Relaxed structures from a DFT study of Mo on an outer site of N in free-standing monolayer MoSi2N4

They can include metastable forms and reference structures, such as a clean host or a free molecule. Learned potentials proposed many of the starting structures, and made any amorphous part.

A slab (Mo37N143Si72, charge -2, net moment 3 μB), relaxed in r2SCAN+rVV10:
252
Lattice="17.3378 0 0 -8.6689 15.015 0 0 0 23" pbc="T T F"
N 7.22 0.835 7.35
N 10.113 0.834 7.343
N 13.007 0.835 7.35
N 5.776 3.335 7.349
N 8.667 3.336 7.339
N 11.559 3.336 7.339
N 14.451 3.335 7.35
N -1.443 5.836 7.35
N 4.332 5.836 7.35
N 7.222 5.839 7.339
N 10.113 5.839 7.335
N 13.004 5.839 7.339
N -2.89 8.342 7.343
N 0 8.34 7.348
N 2.889 8.34 7.348
N 5.778 8.342 7.343
N 8.668 8.343 7.339
N 11.558 8.343 7.339
N -4.337 10.848 7.35
N -1.447 10.846 7.348
N 1.444 10.844 7.349
N 4.336 10.846 7.348
N 7.226 10.848 7.35
N 10.113 10.848 7.35
N -0.002 13.348 7.348
N 2.891 13.348 7.348
N 1.444 0.834 7.378
N 4.329 0.835 7.366
N 15.898 0.835 7.366
N 0.002 3.332 7.366
N 2.887 3.332 7.366
N 1.444 5.834 7.356
N -2.895 13.35 7.356
N 5.784 13.35 7.356
N -5.783 13.351 7.366
N 8.672 13.351 7.366
Si 10.113 4.171 7.847
Si 8.668 6.674 7.847
Si 11.559 6.674 7.847
Si 0.001 1.667 7.89
Si 2.887 1.667 7.89
Si 5.775 1.669 7.868
Si 8.667 1.668 7.854
Si 11.559 1.668 7.853
Si 14.451 1.669 7.868
Si -1.444 4.168 7.868
Si 1.444 4.167 7.878
Si 4.332 4.168 7.868
Si 7.222 4.17 7.852
Si 13.004 4.17 7.852
Si -2.889 6.673 7.854
Si 0 6.671 7.862
Si 2.889 6.671 7.863
Si 5.778 6.673 7.853
Si -4.335 9.177 7.854
Si -1.445 9.176 7.857
Si 1.444 9.175 7.859
Si 4.334 9.176 7.857
Si 7.224 9.177 7.853
Si 10.113 9.178 7.852
Si -5.781 11.681 7.868
Si -2.892 11.68 7.862
Si -0.001 11.679 7.859
Si 2.89 11.679 7.859
Si 5.781 11.68 7.862
Si 8.67 11.682 7.868
Si -7.224 14.183 7.89
Si -4.338 14.183 7.878
Si -1.448 14.182 7.863
Si 1.444 14.181 7.857
Si 4.337 14.182 7.862
Si 7.227 14.183 7.878
N 0.003 1.667 9.618
N 2.884 1.665 9.619
N 5.774 1.669 9.594
N 8.667 1.669 9.58
N 11.558 1.666 9.58
N 14.456 1.669 9.594
N -1.444 4.164 9.594
N 1.446 4.164 9.604
N 4.331 4.166 9.594
N 7.223 4.17 9.578
N 10.115 4.171 9.574
N 13.002 4.172 9.578
N -2.887 6.673 9.58
N 0 6.673 9.589
N 2.888 6.67 9.589
N 5.779 6.673 9.58
N 8.668 6.675 9.574
N 11.557 6.672 9.574
N -4.335 9.179 9.58
N -1.446 9.175 9.584
N 1.446 9.175 9.587
N 4.333 9.178 9.584
N 7.222 9.176 9.58
N 10.115 9.176 9.578
N -5.784 11.682 9.594
N -2.89 11.68 9.589
N -0.002 11.68 9.587
N 2.889 11.678 9.586
N 5.782 11.68 9.589
N 8.672 11.685 9.594
N -7.223 14.186 9.619
N -4.342 14.186 9.605
N -1.448 14.18 9.589
N 1.446 14.18 9.584
N 4.336 14.183 9.589
N 7.229 14.183 9.604
Mo 5.779 0.002 10.838
Mo 8.669 0.001 10.828
Mo 11.558 0.001 10.828
Mo 14.448 0.001 10.838
Mo 7.225 2.505 10.824
Mo 10.113 2.504 10.82
Mo 13.002 2.505 10.824
Mo -0.001 5.005 10.838
Mo 2.89 5.004 10.838
Mo 5.781 5.006 10.824
Mo 8.669 5.006 10.818
Mo 11.557 5.006 10.818
Mo 14.445 5.005 10.824
Mo -4.336 7.507 10.82
Mo -1.446 7.507 10.828
Mo 1.444 7.507 10.832
Mo 4.335 7.508 10.828
Mo 7.225 7.507 10.82
Mo 10.113 7.507 10.818
Mo -2.89 10.01 10.828
Mo -0.001 10.01 10.829
Mo 2.889 10.01 10.829
Mo 5.779 10.01 10.828
Mo 8.669 10.008 10.824
Mo 11.557 10.008 10.824
Mo -4.336 12.512 10.838
Mo -1.446 12.513 10.832
Mo 1.445 12.513 10.829
Mo 4.335 12.513 10.832
Mo 7.225 12.512 10.838
Mo 0.003 0.002 10.868
Mo 2.886 0.002 10.868
Mo -1.441 2.501 10.852
Mo 1.444 2.499 10.868
Mo 4.331 2.501 10.852
Mo -7.224 12.517 10.852
N 0.007 1.665 12.128
N 2.88 1.663 12.128
N 5.795 1.674 12.074
N 8.672 1.674 12.065
N 11.553 1.671 12.065
N 14.435 1.674 12.074
N -1.458 4.18 12.074
N 1.446 4.18 12.086
N 4.346 4.182 12.074
N 7.229 4.173 12.064
N 10.115 4.173 12.061
N 12.996 4.176 12.064
N -2.894 6.675 12.065
N -0.004 6.678 12.075
N 2.891 6.675 12.075
N 5.786 6.675 12.065
N 8.669 6.674 12.061
N 11.556 6.671 12.061
N -4.337 9.172 12.065
N -1.447 9.174 12.071
N 1.446 9.177 12.073
N 4.334 9.177 12.071
N 7.224 9.169 12.065
N 10.115 9.169 12.064
N -5.778 11.662 12.074
N -2.887 11.675 12.075
N 0 11.68 12.073
N 2.888 11.677 12.073
N 5.779 11.675 12.075
N 8.665 11.664 12.074
N -7.223 14.19 12.127
N -4.327 14.178 12.086
N -1.442 14.18 12.075
N 1.446 14.182 12.071
N 4.329 14.183 12.075
N 7.215 14.175 12.086
Si 5.8 1.671 13.806
Si 8.675 1.67 13.796
Si 11.551 1.67 13.796
Si 14.427 1.671 13.806
Si -1.458 4.188 13.806
Si 1.444 4.178 13.823
Si 4.347 4.188 13.806
Si 7.229 4.174 13.795
Si 10.113 4.173 13.791
Si 12.998 4.174 13.795
Si -2.895 6.679 13.796
Si -0.002 6.677 13.808
Si 2.891 6.677 13.807
Si 5.784 6.679 13.796
Si 8.67 6.673 13.791
Si 11.557 6.673 13.791
Si -4.333 9.169 13.796
Si -1.445 9.176 13.802
Si 1.444 9.177 13.804
Si 4.333 9.176 13.802
Si 7.221 9.169 13.796
Si 10.113 9.17 13.795
Si -5.771 11.659 13.806
Si -2.888 11.675 13.808
Si 0 11.678 13.804
Si 2.888 11.678 13.804
Si 5.777 11.675 13.807
Si 8.66 11.659 13.806
Si -4.329 14.178 13.823
Si -1.442 14.181 13.808
Si 1.444 14.18 13.802
Si 4.33 14.181 13.808
Si 7.218 14.178 13.823
Si 0.018 1.658 13.898
Si 2.871 1.658 13.899
Si -7.224 14.202 13.898
N 4.399 0.827 14.312
N 7.246 0.835 14.308
N 10.113 0.834 14.304
N 12.98 0.836 14.307
N 15.828 0.827 14.312
N 5.793 3.345 14.305
N 8.674 3.34 14.3
N 11.553 3.339 14.3
N 14.433 3.345 14.304
N -0.027 3.397 14.312
N 2.915 3.396 14.312
N 7.229 5.842 14.3
N 10.113 5.839 14.297
N 12.998 5.843 14.3
N -1.458 5.858 14.308
N 1.444 5.858 14.314
N 4.346 5.859 14.307
N -2.89 8.342 14.304
N -0.001 8.347 14.309
N 2.89 8.347 14.309
N 5.779 8.342 14.304
N 8.668 8.336 14.3
N 11.558 8.336 14.3
N -4.324 10.824 14.308
N -1.441 10.841 14.309
N 1.444 10.844 14.31
N 4.33 10.841 14.31
N 7.213 10.824 14.307
N 10.113 10.828 14.305
N -5.741 13.294 14.312
N -2.874 13.338 14.314
N 0.004 13.345 14.309
N 2.885 13.345 14.31
N 5.763 13.338 14.314
N 8.63 13.294 14.312
Mo 1.444 0.834 15.665

A slab (Mo37N143Si72, charge -2, net moment 1 μB), relaxed in r2SCAN+rVV10:
252
Lattice="17.3378 0 0 -8.6689 15.015 0 0 0 23" pbc="T T F"
N 1.445 0.835 7.426
N 4.326 0.836 7.407
N 7.217 0.835 7.382
N 10.113 0.833 7.371
N 13.009 0.835 7.382
N 15.901 0.836 7.408
N 0.003 3.329 7.405
N 2.886 3.329 7.407
N 5.774 3.334 7.381
N 8.666 3.335 7.364
N 11.559 3.335 7.364
N 14.452 3.334 7.38
N -1.442 5.834 7.378
N 1.445 5.831 7.39
N 4.331 5.834 7.381
N 7.221 5.838 7.364
N 10.113 5.839 7.358
N 13.005 5.838 7.362
N -2.888 8.343 7.368
N 0.001 8.34 7.377
N 2.889 8.339 7.379
N 5.778 8.343 7.371
N 8.667 8.344 7.363
N 11.558 8.344 7.362
N -4.338 10.85 7.379
N -1.447 10.847 7.378
N 1.445 10.845 7.38
N 4.337 10.847 7.38
N 7.227 10.85 7.382
N 10.113 10.85 7.379
N -0.003 13.348 7.379
N 2.893 13.348 7.381
N -5.785 13.354 7.405
N -2.897 13.351 7.391
N 5.787 13.352 7.393
N 8.674 13.354 7.408
Si 0.003 1.667 7.94
Si 2.886 1.667 7.941
Si 5.773 1.668 7.904
Si 8.666 1.667 7.881
Si 11.56 1.667 7.881
Si 14.454 1.668 7.904
Si -1.442 4.166 7.9
Si 1.444 4.164 7.919
Si 4.331 4.166 7.903
Si 7.221 4.169 7.878
Si 10.113 4.17 7.87
Si 13.005 4.169 7.876
Si -2.888 6.672 7.877
Si 0.001 6.67 7.892
Si 2.888 6.669 7.894
Si 5.777 6.672 7.88
Si 8.667 6.674 7.87
Si 11.559 6.674 7.869
Si -4.335 9.178 7.877
Si -1.445 9.176 7.884
Si 1.445 9.175 7.889
Si 4.334 9.176 7.886
Si 7.224 9.178 7.88
Si 10.113 9.179 7.876
Si -5.782 11.684 7.9
Si -2.893 11.682 7.892
Si -0.001 11.68 7.889
Si 2.891 11.68 7.89
Si 5.783 11.682 7.896
Si 8.671 11.684 7.903
Si -7.224 14.185 7.94
Si -4.341 14.185 7.919
Si -1.449 14.182 7.894
Si 1.445 14.181 7.887
Si 4.339 14.183 7.896
Si 7.23 14.185 7.922
N 5.77 1.669 9.629
N 8.667 1.666 9.607
N 11.559 1.666 9.607
N 14.457 1.668 9.629
N -1.442 4.164 9.625
N 1.445 4.161 9.644
N 4.33 4.163 9.629
N 7.222 4.17 9.604
N 10.112 4.169 9.597
N 13.002 4.17 9.602
N -2.888 6.675 9.604
N 0.001 6.672 9.619
N 2.888 6.673 9.62
N 5.776 6.674 9.607
N 8.667 6.673 9.597
N 11.557 6.673 9.596
N -4.333 9.177 9.604
N -1.444 9.177 9.612
N 1.445 9.176 9.617
N 4.333 9.178 9.614
N 7.222 9.178 9.607
N 10.112 9.175 9.602
N -5.784 11.685 9.625
N -2.891 11.681 9.619
N 0 11.679 9.617
N 2.891 11.68 9.618
N 5.782 11.683 9.623
N 8.673 11.686 9.629
N -4.344 14.187 9.644
N -1.447 14.18 9.621
N 1.445 14.179 9.615
N 4.339 14.182 9.623
N 7.234 14.187 9.648
N 0.008 1.666 9.668
N 2.883 1.665 9.67
N -7.223 14.19 9.668
Mo 10.113 2.503 10.847
Mo 8.669 5.005 10.843
Mo 11.556 5.005 10.842
Mo 14.443 5.006 10.85
Mo 7.224 7.507 10.847
Mo 10.112 7.505 10.842
Mo 13.001 7.507 10.844
Mo 11.557 10.006 10.85
Mo 0.006 0.005 10.923
Mo 2.885 0.004 10.925
Mo 5.779 0.001 10.874
Mo 8.669 0 10.859
Mo 11.559 0.001 10.86
Mo 14.45 0.002 10.878
Mo -1.44 2.501 10.895
Mo 1.446 2.497 10.926
Mo 4.328 2.5 10.898
Mo 7.225 2.505 10.854
Mo 13.001 2.505 10.854
Mo -0.002 5.005 10.871
Mo 2.89 5.006 10.873
Mo 5.781 5.005 10.854
Mo -1.446 7.508 10.857
Mo 1.444 7.508 10.865
Mo 4.334 7.509 10.859
Mo -2.89 10.009 10.857
Mo 0 10.01 10.861
Mo 2.89 10.011 10.862
Mo 5.78 10.011 10.86
Mo 8.67 10.007 10.853
Mo -7.223 12.518 10.894
Mo -4.336 12.511 10.872
Mo -1.445 12.513 10.865
Mo 1.445 12.513 10.862
Mo 4.336 12.514 10.868
Mo 7.227 12.514 10.878
N 5.8 1.675 12.109
N 8.674 1.673 12.096
N 11.552 1.674 12.095
N 14.427 1.679 12.109
N -1.466 4.189 12.102
N 1.444 4.19 12.124
N 4.35 4.187 12.108
N 7.231 4.175 12.094
N 10.112 4.173 12.087
N 12.993 4.177 12.091
N -2.899 6.677 12.092
N -0.005 6.68 12.108
N 2.893 6.68 12.11
N 5.786 6.677 12.095
N 8.67 6.671 12.087
N 11.555 6.671 12.085
N -4.337 9.166 12.092
N -1.447 9.175 12.102
N 1.444 9.178 12.107
N 4.336 9.176 12.104
N 7.225 9.167 12.095
N 10.113 9.164 12.091
N -5.775 11.651 12.102
N -2.888 11.671 12.109
N 0.001 11.678 12.107
N 2.889 11.678 12.108
N 5.778 11.674 12.112
N 8.667 11.654 12.108
N -4.32 14.172 12.125
N -1.439 14.181 12.11
N 1.445 14.182 12.105
N 4.329 14.182 12.113
N 7.216 14.177 12.134
N 0.004 1.667 12.189
N 2.886 1.667 12.199
N -7.224 14.186 12.187
Si 5.8 1.665 13.845
Si 8.676 1.669 13.829
Si 11.549 1.67 13.829
Si 14.423 1.675 13.846
Si -1.46 4.197 13.838
Si 4.341 4.192 13.844
Si 7.225 4.172 13.828
Si 10.111 4.172 13.82
Si 12.996 4.176 13.825
Si -2.897 6.681 13.826
Si -0.004 6.677 13.846
Si 2.89 6.677 13.847
Si 5.783 6.68 13.829
Si 8.668 6.671 13.819
Si 11.555 6.671 13.818
Si -4.332 9.165 13.826
Si -1.445 9.177 13.836
Si 1.445 9.178 13.841
Si 4.335 9.178 13.838
Si 7.221 9.167 13.828
Si 10.114 9.166 13.825
Si -5.766 11.652 13.838
Si -2.89 11.674 13.846
Si 0.001 11.678 13.841
Si 2.891 11.68 13.843
Si 5.783 11.68 13.85
Si 8.662 11.652 13.845
Si -1.443 14.18 13.848
Si 1.446 14.18 13.839
Si 4.337 14.183 13.85
Si 1.438 4.179 13.869
Si -4.335 14.173 13.872
Si 7.239 14.188 13.884
Si 0.035 1.645 14.011
Si 2.864 1.653 14.036
Si -7.226 14.228 14.006
N 4.427 0.814 14.349
N 7.255 0.835 14.34
N 10.113 0.835 14.335
N 12.97 0.838 14.34
N 5.794 3.346 14.333
N 8.674 3.34 14.327
N 11.549 3.342 14.326
N -0.04 3.43 14.331
N 2.917 3.429 14.344
N 14.426 3.354 14.331
N 7.229 5.842 14.327
N 10.112 5.838 14.322
N 12.994 5.845 14.324
N -1.466 5.871 14.337
N 1.443 5.871 14.349
N 4.35 5.867 14.34
N -2.89 8.342 14.332
N 5.779 8.341 14.334
N 8.668 8.331 14.325
N 11.558 8.331 14.324
N -0.002 8.351 14.341
N 2.891 8.351 14.342
N -4.319 10.81 14.337
N -1.439 10.84 14.341
N 1.446 10.845 14.343
N 4.331 10.842 14.343
N 7.211 10.813 14.34
N 10.117 10.815 14.331
N -5.722 13.264 14.333
N -2.866 13.33 14.35
N 0.008 13.344 14.342
N 2.886 13.346 14.344
N 15.798 0.833 14.357
N 5.765 13.338 14.352
N 8.622 13.264 14.354
Mo 1.428 0.823 15.642

A slab (Mo37N143Si72, charge -2, net moment 5 μB), relaxed in r2SCAN+rVV10:
252
Lattice="17.3378 0 0 -8.6689 15.015 0 0 0 23" pbc="T T F"
N 10.114 0.834 7.343
N 8.668 3.336 7.339
N 11.559 3.336 7.339
N 7.222 5.839 7.339
N 10.114 5.84 7.335
N 13.005 5.839 7.339
N -2.889 8.343 7.343
N 0 8.34 7.349
N 2.889 8.34 7.349
N 5.779 8.342 7.343
N 8.668 8.344 7.339
N 11.559 8.344 7.339
N -1.447 10.846 7.349
N 1.445 10.845 7.349
N 4.336 10.846 7.349
N -0.002 13.348 7.349
N 2.891 13.348 7.349
N 1.445 0.835 7.38
N 4.329 0.835 7.368
N 7.22 0.835 7.351
N 13.007 0.835 7.35
N 15.898 0.835 7.368
N 0.002 3.332 7.367
N 2.887 3.332 7.368
N 5.776 3.335 7.351
N 14.451 3.335 7.35
N -1.443 5.836 7.351
N 1.445 5.834 7.357
N 4.332 5.836 7.351
N -4.337 10.848 7.351
N 7.226 10.848 7.351
N 10.114 10.848 7.351
N -2.895 13.35 7.357
N 5.784 13.35 7.357
N -5.783 13.351 7.368
N 8.672 13.351 7.368
Si 10.114 4.171 7.847
Si 8.668 6.674 7.847
Si 11.559 6.674 7.847
Si 0.002 1.668 7.892
Si 2.888 1.668 7.892
Si 5.776 1.669 7.869
Si 8.668 1.668 7.854
Si 11.56 1.668 7.854
Si 14.451 1.669 7.868
Si -1.443 4.168 7.869
Si 1.445 4.167 7.879
Si 4.333 4.168 7.869
Si 7.223 4.171 7.852
Si 13.005 4.17 7.852
Si -2.889 6.673 7.854
Si 0 6.671 7.864
Si 2.889 6.671 7.863
Si 5.778 6.673 7.854
Si -4.335 9.177 7.854
Si -1.445 9.176 7.858
Si 1.445 9.175 7.86
Si 4.334 9.176 7.858
Si 7.224 9.177 7.854
Si 10.114 9.178 7.852
Si -5.781 11.682 7.869
Si -2.892 11.681 7.864
Si -0.001 11.679 7.86
Si 2.89 11.679 7.86
Si 5.781 11.681 7.863
Si 8.671 11.682 7.869
Si -7.224 14.183 7.892
Si -4.338 14.183 7.88
Si -1.448 14.182 7.863
Si 1.445 14.181 7.858
Si 4.337 14.182 7.863
Si 7.227 14.183 7.88
N 0.004 1.665 9.62
N 2.886 1.667 9.62
N 5.772 1.67 9.596
N 8.668 1.666 9.58
N 11.56 1.668 9.58
N 14.453 1.671 9.595
N -1.441 4.166 9.595
N 1.443 4.165 9.606
N 4.332 4.164 9.596
N 7.225 4.172 9.578
N 10.112 4.172 9.574
N 13.003 4.17 9.578
N -2.89 6.675 9.581
N 0.001 6.67 9.59
N 2.89 6.672 9.59
N 5.777 6.675 9.581
N 8.669 6.672 9.574
N 11.56 6.675 9.574
N -4.334 9.176 9.581
N -1.443 9.177 9.585
N 1.443 9.176 9.587
N 4.334 9.175 9.585
N 7.225 9.178 9.581
N 10.112 9.177 9.579
N -5.782 11.684 9.596
N -2.893 11.681 9.59
N -0.001 11.678 9.587
N 2.891 11.68 9.587
N 5.779 11.681 9.59
N 8.673 11.682 9.595
N -7.225 14.187 9.62
N -4.341 14.183 9.606
N -1.446 14.182 9.59
N 1.443 14.182 9.585
N 4.336 14.18 9.59
N 7.231 14.185 9.606
Mo 5.779 0.001 10.84
Mo 8.669 0.001 10.828
Mo 11.558 0.001 10.828
Mo 14.448 0.002 10.839
Mo 7.225 2.505 10.825
Mo 10.114 2.504 10.82
Mo 13.002 2.505 10.825
Mo -0.001 5.005 10.839
Mo 2.89 5.005 10.84
Mo 5.782 5.006 10.825
Mo 8.67 5.006 10.818
Mo 11.557 5.006 10.818
Mo 14.445 5.006 10.825
Mo -4.336 7.507 10.82
Mo -1.446 7.508 10.828
Mo 1.445 7.507 10.833
Mo 4.335 7.508 10.829
Mo 7.225 7.507 10.82
Mo 10.114 7.507 10.818
Mo -2.89 10.01 10.829
Mo 0 10.01 10.83
Mo 2.89 10.01 10.83
Mo 5.78 10.01 10.829
Mo 8.67 10.008 10.825
Mo 11.558 10.008 10.826
Mo -4.336 12.512 10.84
Mo -1.445 12.513 10.833
Mo 1.445 12.513 10.83
Mo 4.335 12.513 10.833
Mo 7.225 12.512 10.839
Mo 0.003 0.002 10.869
Mo 2.887 0.003 10.87
Mo -1.442 2.501 10.853
Mo 1.445 2.5 10.869
Mo 4.331 2.501 10.853
Mo -7.224 12.517 10.853
N 0.008 1.663 12.128
N 2.883 1.665 12.13
N 5.793 1.675 12.075
N 8.673 1.671 12.066
N 11.555 1.673 12.066
N 14.432 1.675 12.075
N -1.456 4.182 12.075
N 1.443 4.182 12.087
N 4.347 4.18 12.075
N 7.232 4.175 12.065
N 10.112 4.174 12.061
N 12.997 4.173 12.065
N -2.897 6.677 12.066
N -0.003 6.676 12.076
N 2.894 6.678 12.076
N 5.783 6.676 12.066
N 8.67 6.671 12.061
N 11.558 6.673 12.061
N -4.336 9.169 12.066
N -1.445 9.176 12.072
N 1.443 9.178 12.074
N 4.335 9.174 12.072
N 7.226 9.171 12.066
N 10.112 9.17 12.065
N -5.776 11.664 12.076
N -2.889 11.676 12.076
N 0 11.677 12.074
N 2.89 11.679 12.074
N 5.776 11.676 12.076
N 8.666 11.661 12.076
N -7.225 14.191 12.128
N -4.326 14.175 12.088
N -1.439 14.183 12.076
N 1.443 14.183 12.072
N 4.33 14.18 12.076
N 7.217 14.177 12.087
Si 5.8 1.671 13.807
Si 8.676 1.67 13.796
Si 11.551 1.67 13.796
Si 14.427 1.671 13.806
Si -1.458 4.188 13.807
Si 1.445 4.178 13.824
Si 4.347 4.188 13.807
Si 7.229 4.174 13.796
Si 10.114 4.173 13.791
Si 12.998 4.174 13.796
Si -2.895 6.679 13.797
Si -0.002 6.677 13.809
Si 2.891 6.677 13.809
Si 5.784 6.679 13.797
Si 8.67 6.673 13.791
Si 11.557 6.673 13.791
Si -4.332 9.169 13.797
Si -1.444 9.177 13.803
Si 1.445 9.177 13.805
Si 4.334 9.177 13.803
Si 7.222 9.169 13.797
Si 10.114 9.17 13.796
Si -5.771 11.659 13.807
Si -2.888 11.675 13.809
Si 0.001 11.678 13.805
Si 2.889 11.678 13.805
Si 5.777 11.676 13.809
Si 8.661 11.659 13.807
Si -4.329 14.178 13.825
Si -1.441 14.181 13.809
Si 1.445 14.181 13.802
Si 4.33 14.181 13.808
Si 7.218 14.178 13.823
Si 0.018 1.659 13.899
Si 2.871 1.658 13.902
Si -7.224 14.201 13.898
N 4.399 0.827 14.313
N 7.247 0.836 14.309
N 10.114 0.835 14.305
N 12.98 0.836 14.308
N 15.828 0.828 14.313
N 5.794 3.346 14.306
N 8.674 3.34 14.3
N 11.553 3.34 14.3
N 14.433 3.345 14.305
N -0.027 3.397 14.312
N 2.916 3.398 14.313
N 7.229 5.843 14.3
N 10.114 5.84 14.298
N 12.998 5.843 14.3
N -1.458 5.859 14.308
N 1.445 5.859 14.315
N 4.347 5.859 14.309
N -2.89 8.342 14.306
N -0.001 8.347 14.311
N 2.89 8.348 14.311
N 5.779 8.342 14.305
N 8.669 8.336 14.3
N 11.559 8.336 14.301
N -4.324 10.824 14.309
N -1.441 10.841 14.311
N 1.445 10.845 14.311
N 4.33 10.842 14.311
N 7.213 10.824 14.309
N 10.114 10.828 14.306
N -5.741 13.294 14.314
N -2.873 13.338 14.315
N 0.005 13.345 14.311
N 2.885 13.345 14.311
N 5.763 13.338 14.315
N 8.631 13.294 14.313
Mo 1.442 0.832 15.665
